Relaxed structures: Pmn21 Cu3PSe4(010) on I41/a CaZnF4(112)

1 cell of Cu3PSe4(010) on 1 of CaZnF4(112), with [001] along [11-1]; the film is strained by +3.8% and −3.0% in the plane and +0.1% along its normal. The learned potential PET-MAD placed the film on the substrate, for up to three pairs of terminations. DFT then relaxed up to 6 Å on each side of the interface, with the rest of the substrate held and the rest of the film rigid, and the same atoms of each slab alone.

The interface (12 Ca, 24 Cu, 48 F, 8 P, 32 Se and 12 Zn atoms), relaxed in r2SCAN+rVV10:
136
Lattice="6.5987 0 0 0 7.4097 0 0 0 57.6" pbc="T T F"
F 4.355 2.463 6.846
F 4.391 5.483 7.299
F 0.602 4.019 7.605
F 0.541 7.206 7.617
Ca 6.094 1.92 8.023
Ca 3.011 3.796 7.962
Zn 6.122 5.577 8.034
F 1.878 1.848 8.32
Zn 2.54 0.089 8.509
F 4.433 0.435 8.864
F 2.299 5.695 9.014
F 4.916 3.531 9.266
F 6.228 5.888 9.973
F 6.477 1.526 10.28
F 2.41 3.479 10.456
F 2.487 0.287 10.719
Ca 4.901 0.019 11.104
Zn 1.511 1.948 11.164
Zn 4.795 3.728 11.166
Ca 1.563 5.532 11.174
F 3.909 5.397 11.534
F 0.015 3.922 11.906
F 4.279 2.055 11.972
F 0.27 7.131 12.316
F 1.666 2.131 13.067
F 1.917 5.279 13.437
F 4.328 7.186 13.433
F 4.64 3.929 13.894
Zn 0.358 0 14.224
Ca 3.658 1.852 14.224
Ca 0.358 3.705 14.224
Zn 3.658 5.557 14.224
F 5.975 1.629 14.554
F 2.099 0.278 15.011
F 6.287 5.781 15.015
F 2.35 3.426 15.382
F 3.746 5.835 16.132
F 3.997 1.574 16.503
F 6.408 3.481 16.499
F 0.122 0.224 16.96
Ca 2.438 0 17.29
Zn 5.738 1.852 17.29
Zn 2.438 3.705 17.29
Ca 5.738 5.557 17.29
F 1.456 5.333 17.62
F 1.769 2.076 18.081
F 4.179 3.983 18.077
F 4.43 7.131 18.447
F 5.826 2.131 19.198
F 6.069 5.265 19.552
F 1.88 7.185 19.57
F 2.217 3.936 20.045
Zn 4.468 0.03 20.334
Zn 1.204 5.542 20.32
Ca 1.224 1.853 20.384
Ca 4.537 3.699 20.38
F 3.527 1.663 20.62
F 6.182 0.33 21.151
F 3.886 5.806 21.179
F 6.526 3.408 21.539
F 1.253 5.854 22.204
F 1.64 1.41 22.627
F 4.055 3.462 22.699
F 4.135 0.312 23.323
Ca 6.5 0.065 23.375
Ca 3.2 5.588 23.36
Zn 6.551 3.726 23.463
Zn 3.167 2.029 23.665
F 5.602 5.381 23.774
F 1.83 3.781 24.008
F 6.055 2.087 24.297
F 1.601 6.791 24.666
Se 3.338 1.772 26.22
Se 3.524 5.448 26.352
Cu 1.212 5.765 26.43
Cu 1.137 1.956 26.931
Se 6.561 3.899 27.208
P 4.259 3.605 27.316
Se 0.008 0.022 27.587
Cu 4.209 7.388 27.559
Cu 0.974 3.616 29.377
Se 3.399 3.583 29.421
P 0.93 7.342 29.664
Se 3.222 7.311 29.734
Cu 4.362 5.392 30.634
Se 0.157 1.78 30.739
Cu 4.369 1.802 30.653
Se 0.158 5.485 30.724
Se 3.441 1.815 32.869
Se 3.442 5.431 32.867
Cu 1.042 1.733 32.969
Cu 1.046 5.513 32.978
Se 6.533 3.622 33.943
P 4.234 3.624 33.984
Cu 4.234 7.328 34.13
Se 0.075 7.328 34.188
Cu 0.936 3.624 36.125
Se 3.375 3.625 36.069
P 0.936 7.328 36.273
Se 3.234 7.327 36.313
Cu 4.34 1.808 37.284
Cu 4.348 5.439 37.283
Se 0.141 1.727 37.387
Se 0.145 5.519 37.391
Se 3.441 1.815 39.516
Se 3.442 5.431 39.514
Cu 1.042 1.733 39.617
Cu 1.046 5.513 39.625
P 4.234 3.624 40.631
Se 6.533 3.622 40.59
Se 0.075 7.328 40.835
Cu 4.234 7.328 40.777
Se 3.375 3.625 42.716
Cu 0.936 3.624 42.772
P 0.936 7.328 42.92
Se 3.234 7.327 42.96
Cu 4.34 1.808 43.932
Cu 4.348 5.439 43.93
Se 0.141 1.727 44.035
Se 0.145 5.519 44.038
Se 3.441 1.815 46.163
Se 3.442 5.431 46.161
Cu 1.049 1.706 46.252
Cu 1.052 5.541 46.259
Se 6.526 3.623 47.144
P 4.228 3.624 47.221
Se 0.094 7.33 47.49
Cu 4.24 7.33 47.631
Se 3.305 3.622 49.262
Cu 0.74 3.63 49.387
P 0.94 7.334 49.605
Cu 4.652 1.786 49.797
Cu 4.667 5.449 49.799
Se 3.24 7.322 49.865
Se 0.173 1.712 50.716
Se 0.186 5.546 50.727

The strained slab of Pmn21 Cu3PSe4(010) alone (24 Cu, 8 P and 32 Se atoms), relaxed in r2SCAN+rVV10:
64
Lattice="6.5987 0 0 0 7.4097 0 0 0 38.4" pbc="T T F"
Se 3.487 1.802 6.953
Se 3.484 5.432 6.955
Cu 1.347 1.761 7.826
Se 6.523 3.612 7.774
Cu 1.342 5.464 7.825
P 4.221 3.617 8.052
Cu 4.134 7.322 8.27
Se 0.015 7.32 8.383
Cu 0.975 3.616 9.969
Se 3.404 3.615 10.174
P 0.935 7.319 10.435
Se 3.239 7.319 10.502
Cu 4.38 1.823 11.393
Cu 4.383 5.407 11.392
Se 0.172 1.791 11.463
Se 0.174 5.439 11.466
Se 3.439 1.806 13.614
Se 3.44 5.422 13.612
Cu 1.04 1.724 13.715
Cu 1.044 5.504 13.723
P 4.232 3.614 14.729
Se 6.531 3.613 14.689
Se 0.073 7.319 14.934
Cu 4.232 7.319 14.875
Se 3.373 3.615 16.815
Cu 0.934 3.614 16.87
P 0.933 7.319 17.018
Se 3.232 7.318 17.058
Cu 4.338 1.799 18.03
Cu 4.346 5.43 18.028
Se 0.139 1.718 18.133
Se 0.143 5.51 18.136
Se 3.439 1.806 20.261
Se 3.44 5.422 20.259
Cu 1.04 1.724 20.362
Cu 1.044 5.504 20.37
Se 6.531 3.613 21.336
P 4.232 3.614 21.377
Cu 4.232 7.319 21.523
Se 0.073 7.319 21.581
Cu 0.934 3.614 23.518
Se 3.373 3.615 23.462
P 0.933 7.319 23.666
Se 3.232 7.318 23.706
Cu 4.338 1.799 24.677
Cu 4.346 5.43 24.675
Se 0.139 1.718 24.78
Se 0.143 5.51 24.783
Se 3.439 1.806 26.909
Se 3.44 5.422 26.907
Cu 1.047 1.696 26.997
Cu 1.05 5.531 27.005
Se 6.524 3.614 27.89
P 4.226 3.615 27.966
Se 0.092 7.321 28.235
Cu 4.237 7.32 28.377
Se 3.303 3.612 30.007
Cu 0.738 3.62 30.132
P 0.938 7.325 30.35
Cu 4.65 1.776 30.542
Cu 4.665 5.44 30.544
Se 3.237 7.313 30.61
Se 0.171 1.703 31.462
Se 0.184 5.537 31.472
